Relaxed structures from a DFT study of these cases:
- interstitial C in Ti (P63/mmc)
- a neutral Ti vacancy in Ti (P63/mmc)
- C trapped at a vacancy in Ti (P63/mmc)
- C migration by the interstitial mechanism in Ti (P63/mmc)

They can include metastable forms, forms that only their symmetry keeps from distorting, and reference structures, such as a clean host or a free molecule. Many lattices were held, and may come from another functional. Learned potentials proposed many of the starting structures, and made any amorphous part.

A supercell (1 C and 96 Ti atoms), relaxed in r2SCAN:
97
Lattice="11.7438 0 0 -5.8719 10.1705 0 0 0 13.9178" pbc="T T T"
Ti -0.025 1.71 1.126
Ti 2.934 1.699 1.106
Ti 5.895 1.709 1.125
Ti -2.936 6.754 1.125
Ti -4.408 9.323 1.107
Ti -1.468 9.323 1.103
Ti 8.806 1.695 1.158
Ti -1.468 4.24 1.158
Ti 1.467 4.244 1.154
Ti 4.402 4.243 1.155
Ti 7.337 4.24 1.158
Ti 0.003 6.779 1.154
Ti 2.935 6.782 1.155
Ti 5.867 6.78 1.155
Ti 1.47 9.322 1.154
Ti 4.398 9.321 1.154
C 2.936 0 2.32
Ti 1.467 0.848 3.536
Ti 4.407 0.848 3.532
Ti 7.345 0.85 3.486
Ti 10.273 0.85 3.485
Ti -0.003 3.393 3.485
Ti 2.936 3.417 3.514
Ti 5.877 3.392 3.484
Ti 8.809 3.39 3.485
Ti -1.467 5.928 3.486
Ti 1.468 5.932 3.482
Ti 4.407 5.931 3.481
Ti 7.342 5.928 3.484
Ti -2.935 8.473 3.533
Ti 0.025 8.462 3.512
Ti 2.937 8.477 3.482
Ti 5.849 8.462 3.515
Ti -0.017 1.706 5.811
Ti 2.936 1.713 5.812
Ti 5.887 1.705 5.81
Ti 8.807 1.698 5.806
Ti -1.471 4.237 5.806
Ti 1.462 4.241 5.809
Ti 4.408 4.241 5.809
Ti 7.341 4.237 5.806
Ti -2.937 6.763 5.811
Ti -0.001 6.775 5.809
Ti 2.936 6.781 5.792
Ti 5.872 6.775 5.809
Ti -4.417 9.316 5.813
Ti -1.454 9.315 5.81
Ti 1.472 9.326 5.809
Ti 4.398 9.327 5.809
Ti 1.466 0.849 8.128
Ti 4.406 0.847 8.126
Ti 7.343 0.847 8.121
Ti 10.274 0.847 8.122
Ti 0 3.393 8.122
Ti 2.937 3.393 8.13
Ti 5.873 3.392 8.122
Ti 8.809 3.39 8.122
Ti -1.465 5.931 8.122
Ti 1.472 5.935 8.121
Ti 4.402 5.934 8.122
Ti 7.339 5.931 8.122
Ti -2.935 8.473 8.127
Ti 0.003 8.474 8.129
Ti 2.936 8.472 8.122
Ti 5.87 8.474 8.13
Ti -0.004 1.697 10.429
Ti 2.935 1.698 10.43
Ti 5.874 1.697 10.427
Ti 8.807 1.699 10.436
Ti -1.472 4.237 10.436
Ti 1.465 4.24 10.435
Ti 4.405 4.24 10.435
Ti 7.341 4.237 10.435
Ti -2.937 6.778 10.428
Ti 0 6.778 10.435
Ti 2.935 6.781 10.436
Ti 5.87 6.779 10.436
Ti -4.407 9.323 10.431
Ti -1.468 9.322 10.43
Ti 1.469 9.325 10.435
Ti 4.4 9.325 10.436
Ti 7.346 0.844 12.748
Ti 10.271 0.845 12.749
Ti 1.454 0.856 12.746
Ti 4.419 0.857 12.746
Ti 0 3.396 12.749
Ti 2.936 3.409 12.747
Ti 5.872 3.396 12.749
Ti -1.462 5.93 12.748
Ti 7.335 5.93 12.748
Ti -2.937 8.458 12.747
Ti 0.017 8.466 12.746
Ti 5.856 8.466 12.747
Ti 8.808 3.39 12.765
Ti 1.471 5.934 12.751
Ti 4.403 5.934 12.752
Ti 2.936 8.473 12.751

A supercell (1 C and 95 Ti atoms), relaxed in r2SCAN:
96
Lattice="11.7438 0 0 -5.8719 10.1705 0 0 0 13.9178" pbc="T T T"
Ti 2.951 1.689 1.137
Ti -4.394 9.314 1.134
Ti 0.028 1.682 1.206
Ti 5.87 1.68 1.157
Ti 8.83 1.692 1.184
Ti -1.457 4.218 1.185
Ti 1.506 4.25 1.213
Ti 4.408 4.23 1.159
Ti 7.337 4.238 1.152
Ti -2.926 6.789 1.157
Ti 0.011 6.775 1.156
Ti 2.937 6.778 1.154
Ti 5.878 6.783 1.16
Ti -1.464 9.319 1.188
Ti 1.475 9.314 1.158
Ti 4.412 9.285 1.214
Ti 1.509 0.824 3.417
Ti 7.333 0.833 3.476
Ti 10.285 0.84 3.485
Ti 4.402 0.855 3.486
Ti 0.011 3.385 3.484
Ti 2.951 3.365 3.489
Ti 5.886 3.391 3.476
Ti 8.788 3.399 3.478
Ti -1.461 5.944 3.476
Ti 1.475 5.94 3.487
Ti 4.401 5.933 3.465
Ti 7.344 5.917 3.476
Ti -2.946 8.472 3.486
Ti 0.002 8.471 3.482
Ti 2.933 8.464 3.487
Ti 5.9 8.475 3.49
Ti 0.023 1.68 5.797
Ti 2.915 1.685 5.811
Ti 5.86 1.699 5.797
Ti 8.801 1.705 5.8
Ti -1.482 4.235 5.798
Ti 4.407 4.236 5.799
Ti 7.337 4.237 5.806
Ti 1.471 4.251 5.806
Ti -2.948 6.786 5.798
Ti -0.002 6.781 5.799
Ti 2.936 6.778 5.801
Ti 5.873 6.776 5.799
Ti -4.407 9.345 5.811
Ti -1.469 9.321 5.806
Ti 1.465 9.321 5.799
Ti 4.392 9.312 5.808
Ti 7.322 0.841 8.104
Ti 4.38 0.865 8.125
Ti 10.271 0.854 8.094
Ti -0.01 3.389 8.093
Ti 2.934 3.372 8.121
Ti 5.879 3.396 8.117
Ti 8.793 3.397 8.123
Ti -1.473 5.949 8.103
Ti 1.462 5.942 8.114
Ti 4.394 5.936 8.117
Ti 7.335 5.921 8.117
Ti -2.965 8.485 8.125
Ti -0.011 8.48 8.114
Ti 2.924 8.472 8.115
Ti 5.885 8.484 8.121
Ti 1.466 0.847 8.207
Ti -0.047 1.723 10.379
Ti 5.843 1.7 10.428
Ti 8.778 1.673 10.415
Ti 4.386 4.235 10.43
Ti -1.465 4.272 10.413
Ti 1.47 4.255 10.398
Ti 7.311 4.252 10.45
Ti -2.958 6.8 10.429
Ti -0.007 6.796 10.433
Ti 2.927 6.784 10.432
Ti 5.862 6.795 10.43
Ti -1.483 9.33 10.423
Ti 1.451 9.315 10.436
Ti 4.389 9.311 10.399
Ti 2.898 1.703 10.494
Ti -4.432 9.352 10.495
Ti 7.316 0.836 12.722
Ti 10.262 0.773 12.718
Ti 0.053 3.444 12.717
Ti 5.843 3.37 12.75
Ti 8.851 3.363 12.695
Ti 1.477 5.935 12.747
Ti 4.411 5.927 12.748
Ti -1.474 5.957 12.721
Ti 2.941 8.466 12.75
Ti 4.398 0.796 12.755
Ti 2.903 3.43 12.759
Ti 7.337 5.961 12.752
Ti -2.896 8.503 12.755
Ti -0.012 8.481 12.761
Ti 5.821 8.477 12.758
C -1.393 2.499 13.878
